Relaxed point defects in Nd3Ca9Li3Zn9Mg34 (R3m)

Each is one defect in a periodic cell, named by the atoms that it adds and removes. Nearby atoms may have rearranged, and its site needn't be the most stable one. Unless it was free, the lattice is the bulk crystal's, which may come from another functional.

One interstitial H atom (Ca9HLi3Mg34Nd3Zn9), relaxed in r2SCAN with the lattice free:
59
Lattice="4.9392 8.555 0 4.9392 -8.555 0 0 22.8134 -16.1894" pbc="T T T"
Mg 4.941 25.667 -15.035
Mg 4.941 18.153 -14.68
Mg 3.374 20.868 -14.68
Mg 6.509 20.868 -14.68
Nd 4.941 12.031 -14.444
Nd 3.011 15.374 -14.444
Nd 6.871 15.374 -14.444
H 4.941 14.26 -13.962
Mg 2.358 18.472 -13.005
Mg 7.524 18.472 -13.005
Mg 4.941 22.945 -13.005
Mg 4.941 19.963 -12.163
Li 4.941 25.667 -12.161
Zn 2.501 12.851 -12.111
Zn 7.381 12.851 -12.111
Zn 4.941 17.078 -12.111
Li 4.941 14.26 -12.043
Mg 4.941 11.299 -11.15
Mg 2.377 15.74 -11.15
Mg 7.505 15.74 -11.15
Ca 4.941 5.166 -9.719
Ca 2.005 10.252 -9.719
Ca 7.877 10.252 -9.719
Mg 3.377 13.357 -9.5
Mg 6.506 13.357 -9.5
Mg 4.941 16.066 -9.5
Mg 4.941 8.557 -9.278
Zn 4.941 11.412 -8.135
Zn 2.475 15.684 -8.135
Zn 7.407 15.684 -8.135
Mg 4.941 14.26 -6.963
Mg 4.941 6.751 -6.76
Mg 3.378 9.459 -6.76
Mg 6.504 9.459 -6.76
Ca 2.001 12.563 -6.508
Ca 7.881 12.563 -6.508
Ca 4.941 17.654 -6.508
Mg 2.357 7.065 -5.071
Mg 7.525 7.065 -5.071
Mg 4.941 11.541 -5.071
Zn 4.941 5.709 -4.16
Mg 4.941 8.557 -4.196
Zn 2.475 9.98 -4.16
Zn 7.407 9.98 -4.16
Li 4.941 14.26 -4.093
Mg 4.941 2.853 -4.01
Mg 4.941 -0.137 -3.207
Mg 2.352 4.348 -3.207
Mg 7.531 4.348 -3.207
Ca 2.964 7.415 -1.654
Ca 6.918 7.415 -1.654
Ca 4.941 10.839 -1.654
Mg 3.354 1.937 -1.538
Mg 6.528 1.937 -1.538
Mg 4.941 4.686 -1.538
Mg 4.941 -2.85 -1.196
Mg 4.941 0.022 0.001
Mg 2.489 4.269 0.001
Mg 7.393 4.269 0.001
